Relaxed crystal structures

Pt11Bi16I6 (P4212), relaxed in r2SCAN+rVV10:
{"group": "P42_12", "cell": {"a": 14.012, "c": 9.277}, "sites": [["Pt", "2c", 0, 0.5, 0.1503], ["Pt", "4e", 0.2989, 0.2989, 0], ["Pt", "8g", 0.0031, 0.8582, 0.9971], ["Pt", "8g", 0.093, 0.323, 0.99], ["Bi", "2c", 0, 0.5, 0.449], ["Bi", "2c", 0, 0.5, 0.8599], ["Bi", "4d", 0, 0, 0.2203], ["Bi", "8g", 0.0618, 0.6989, 0.181], ["Bi", "8g", 0.0719, 0.7251, 0.799], ["Bi", "8g", 0.1745, 0.1724, 0.825], ["I", "4f", 0.3838, 0.3838, 0.5], ["I", "8g", 0.1038, 0.3045, 0.4907]]}

Pt2PbBi (P-6m2), relaxed in r2SCAN+rVV10:
{"group": "P-6m2", "cell": {"a": 4.327, "c": 5.516}, "sites": [["Pt", "2g", 0, 0, 0.2505], ["Bi", "1c", "1/3", "2/3", 0], ["Pb", "1f", "2/3", "1/3", 0.5]]}

BiPtI (P4/nmm), relaxed in r2SCAN+rVV10:
{"group": "P4/nmm", "origin": 2, "cell": {"a": 3.936, "c": 10.946}, "sites": [["Pt", "2a", 0.75, 0.25, 0], ["Bi", "2c", 0.25, 0.25, 0.1827], ["I", "2c", 0.25, 0.25, 0.6372]]}

Pt3Hg2Bi2 (R-3m), relaxed in r2SCAN+rVV10:
{"group": "R-3m", "cell": {"a": 4.264, "c": 29.453}, "sites": [["Pt", "3a", 0, 0, 0], ["Pt", "6c", 0, 0, 0.094], ["Hg", "6c", 0, 0, 0.1926], ["Bi", "6c", 0, 0, 0.3833]]}

Pd2Pt3Hg2Bi4 (R-3m), relaxed in r2SCAN:
{"group": "R-3m", "cell": {"a": 4.337, "c": 45.942}, "sites": [["Pt", "3a", 0, 0, 0], ["Pt", "6c", 0, 0, 0.0606], ["Pd", "6c", 0, 0, 0.1212], ["Hg", "6c", 0, 0, 0.184], ["Bi", "6c", 0, 0, 0.3024], ["Bi", "6c", 0, 0, 0.4253]]}

Pt5Hg4Bi4 (R-3m), relaxed in r2SCAN:
{"group": "R-3m", "cell": {"a": 4.368, "c": 55.012}, "sites": [["Pt", "3a", 0, 0, 0], ["Pt", "6c", 0, 0, 0.0503], ["Pt", "6c", 0, 0, 0.1003], ["Hg", "6c", 0, 0, 0.1521], ["Hg", "6c", 0, 0, 0.2102], ["Bi", "6c", 0, 0, 0.3081], ["Bi", "6c", 0, 0, 0.41]]}

Pt3Hg2Bi2 (Cmcm), relaxed in r2SCAN:
{"group": "Cmcm", "cell": {"a": 3.914, "b": 43.961, "c": 3.916}, "sites": [["Pt", "4c", 0, 0.75, 0.25], ["Pt", "4c", 0, 0.8989, 0.25], ["Pt", "4c", 0, 0.6015, 0.25], ["Bi", "4c", 0, 0.2947, 0.25], ["Bi", "4c", 0, 0.1445, 0.25], ["Hg", "4c", 0, 0.473, 0.25], ["Hg", "4c", 0, 0.0533, 0.25]]}

PdPtHg2Bi2 (P-1), relaxed in r2SCAN+rVV10:
{"group": "P-1", "cell": {"a": 6.789, "b": 6.797, "c": 29.93, "alpha": 97.43, "beta": 86.39, "gamma": 90.08}, "sites": [["Pt", "1a", 0, 0, 0], ["Pt", "1e", 0.5, 0.5, 0], ["Pt", "2i", 0.467, 0.0628, 0.1128], ["Pt", "2i", -0.0305, 0.5631, 0.1132], ["Pt", "2i", -0.0555, 0.1146, 0.2247], ["Pt", "2i", 0.429, 0.6092, 0.2233], ["Bi", "2i", 0.6228, 0.887, 0.0285], ["Bi", "2i", 0.8613, 0.3865, 0.0286], ["Bi", "2i", 0.3438, 0.4138, 0.0838], ["Bi", "2i", 0.1077, 0.9146, 0.0841], ["Bi", "2i", 0.5909, 0.7078, 0.1397], ["Bi", "2i", 0.8305, 0.2079, 0.1403], ["Bi", "2i", 0.0762, 0.7338, 0.1982], ["Bi", "2i", 0.3118, 0.231, 0.1982], ["Bi", "2i", 0.5763, 0.9807, 0.2453], ["Bi", "2i", 0.7847, 0.4885, 0.2482], ["Hg", "2i", 1.0553, 0.1558, 0.3153], ["Hg", "2i", 0.2662, 0.5565, 0.3131], ["Hg", "2i", 0.4401, 0.9577, 0.3369], ["Hg", "2i", 0.6438, 0.3565, 0.336], ["Hg", "2i", 0.8616, 0.7667, 0.3312], ["Pd", "2i", 0.5257, 0.6938, 0.3955], ["Pd", "2i", 0.7459, 0.0905, 0.3938], ["Pd", "2i", 0.9389, 0.4931, 0.3919], ["Pd", "2i", 0.1283, 0.8886, 0.394], ["Pd", "2i", 0.3039, 0.3076, 0.3878], ["Hg", "2i", 1.0172, 0.2303, 0.4563], ["Hg", "2i", 0.2123, 0.6292, 0.4576], ["Hg", "2i", 0.4139, 1.0363, 0.4555], ["Hg", "2i", 0.6106, 0.4236, 0.4554], ["Hg", "2i", 0.8116, 0.8254, 0.4575]]}

PdHg2 (Cmmm), relaxed in r2SCAN+rVV10:
{"group": "Cmmm", "cell": {"a": 3.012, "b": 12.76, "c": 3.031}, "sites": [["Pd", "2a", 0, 0, 0], ["Hg", "4j", 0, 0.3515, 0.5]]}

Pd4Pt9Hg4Bi10 (P-1), relaxed in r2SCAN+rVV10:
{"group": "P-1", "cell": {"a": 4.344, "b": 7.601, "c": 35.645, "alpha": 91.87, "beta": 87.59, "gamma": 90.29}, "sites": [["Pt", "1a", 0, 0, 0], ["Pt", "1e", 0.5, 0.5, 0], ["Pt", "2i", 0.9738, 1.0102, 0.0775], ["Pt", "2i", 0.473, 0.5106, 0.0776], ["Pt", "2i", 0.9463, 1.0227, 0.1546], ["Pt", "2i", 0.4465, 0.5221, 0.1549], ["Pt", "2i", 0.918, 1.0333, 0.2319], ["Pt", "2i", 0.419, 0.5367, 0.2323], ["Pt", "2i", 0.8909, 1.0479, 0.3095], ["Pt", "2i", 0.3922, 0.5504, 0.3099], ["Bi", "2i", 0.9855, 0.3376, 0.0388], ["Bi", "2i", 0.4856, 0.8374, 0.0388], ["Bi", "2i", 0.9606, 0.6841, 0.1164], ["Bi", "2i", 0.4609, 0.1849, 0.1164], ["Bi", "2i", 0.9318, 0.361, 0.1938], ["Bi", "2i", 0.4312, 0.8611, 0.1936], ["Bi", "2i", 0.9062, 0.7098, 0.2713], ["Bi", "2i", 0.4056, 0.209, 0.2703], ["Bi", "2i", 0.8777, 0.3825, 0.346], ["Bi", "2i", 0.3773, 0.888, 0.3478], ["Pd", "2i", 0.8616, 0.087, 0.3894], ["Pd", "2i", 0.8634, 0.7258, 0.3849], ["Pd", "2i", 0.3624, 0.5026, 0.3884], ["Pd", "2i", 0.3496, 0.8504, 0.4259], ["Hg", "2i", 0.6535, 0.3189, 0.5074], ["Hg", "2i", 0.8339, 0.9615, 0.4664], ["Hg", "2i", 0.3473, 0.2152, 0.4316], ["Hg", "2i", -0.1326, 0.5059, 0.4439]]}

PtHg2Bi (Cmce), relaxed in r2SCAN:
{"group": "Cmce", "cell": {"a": 19.265, "b": 6.671, "c": 6.363}, "sites": [["Pt", "8d", 0.1075, 0, 0], ["Bi", "8f", 0, 0.1095, 0.2539], ["Hg", "16g", 0.1786, 0.3248, 0.1664]]}

MnPtBi (F-43m), relaxed in r2SCAN+rVV10:
{"group": "F-43m", "cell": {"a": 6.354}, "sites": [["Mn", "4a", 0, 0, 0], ["Bi", "4b", 0.5, 0.5, 0.5], ["Pt", "4c", 0.25, 0.25, 0.25]]}

Pd2Pt5Hg2Bi4Te2 (R-3m), relaxed in r2SCAN:
{"group": "R-3m", "cell": {"a": 4.33, "c": 62.424}, "sites": [["Pt", "3a", 0, 0, 0], ["Pt", "6c", 0, 0, 0.0446], ["Pt", "6c", 0, 0, 0.0893], ["Pd", "6c", 0, 0, 0.133], ["Hg", "6c", 0, 0, 0.1793], ["Bi", "6c", 0, 0, 0.2658], ["Bi", "6c", 0, 0, 0.3554], ["Te", "6c", 0, 0, 0.4451]]}

Pt15Hg2Pb4Bi8Te2 (R-3m), relaxed in r2SCAN+rVV10:
{"group": "R-3m", "cell": {"a": 4.314, "c": 128.392}, "sites": [["Pt", "3a", 0, 0, 0], ["Pt", "6c", 0, 0, 0.0216], ["Pt", "6c", 0, 0, 0.0431], ["Pt", "6c", 0, 0, 0.0646], ["Pt", "6c", 0, 0, 0.0861], ["Pt", "6c", 0, 0, 0.1077], ["Pt", "6c", 0, 0, 0.1291], ["Pt", "6c", 0, 0, 0.1501], ["Hg", "6c", 0, 0, 0.1725], ["Te", "6c", 0, 0, 0.4742], ["Bi", "6c", 0, 0, 0.2146], ["Bi", "6c", 0, 0, 0.4302], ["Pb", "6c", 0, 0, 0.2579], ["Bi", "6c", 0, 0, 0.3872], ["Pb", "6c", 0, 0, 0.3009], ["Bi", "6c", 0, 0, 0.3442]]}

Pd4Pt11Hg2Bi12Te2 (R-3m), relaxed in r2SCAN+rVV10:
{"group": "R-3m", "cell": {"a": 4.322, "c": 128.693}, "sites": [["Pt", "3a", 0, 0, 0], ["Pt", "6c", 0, 0, 0.0215], ["Pt", "6c", 0, 0, 0.0432], ["Pd", "6c", 0, 0, 0.0649], ["Pt", "6c", 0, 0, 0.0865], ["Pt", "6c", 0, 0, 0.1081], ["Pt", "6c", 0, 0, 0.1295], ["Pd", "6c", 0, 0, 0.1505], ["Hg", "6c", 0, 0, 0.1727], ["Te", "6c", 0, 0, 0.4739], ["Bi", "6c", 0, 0, 0.2143], ["Bi", "6c", 0, 0, 0.4305], ["Bi", "6c", 0, 0, 0.2574], ["Bi", "6c", 0, 0, 0.3872], ["Bi", "6c", 0, 0, 0.3009], ["Bi", "6c", 0, 0, 0.3442]]}
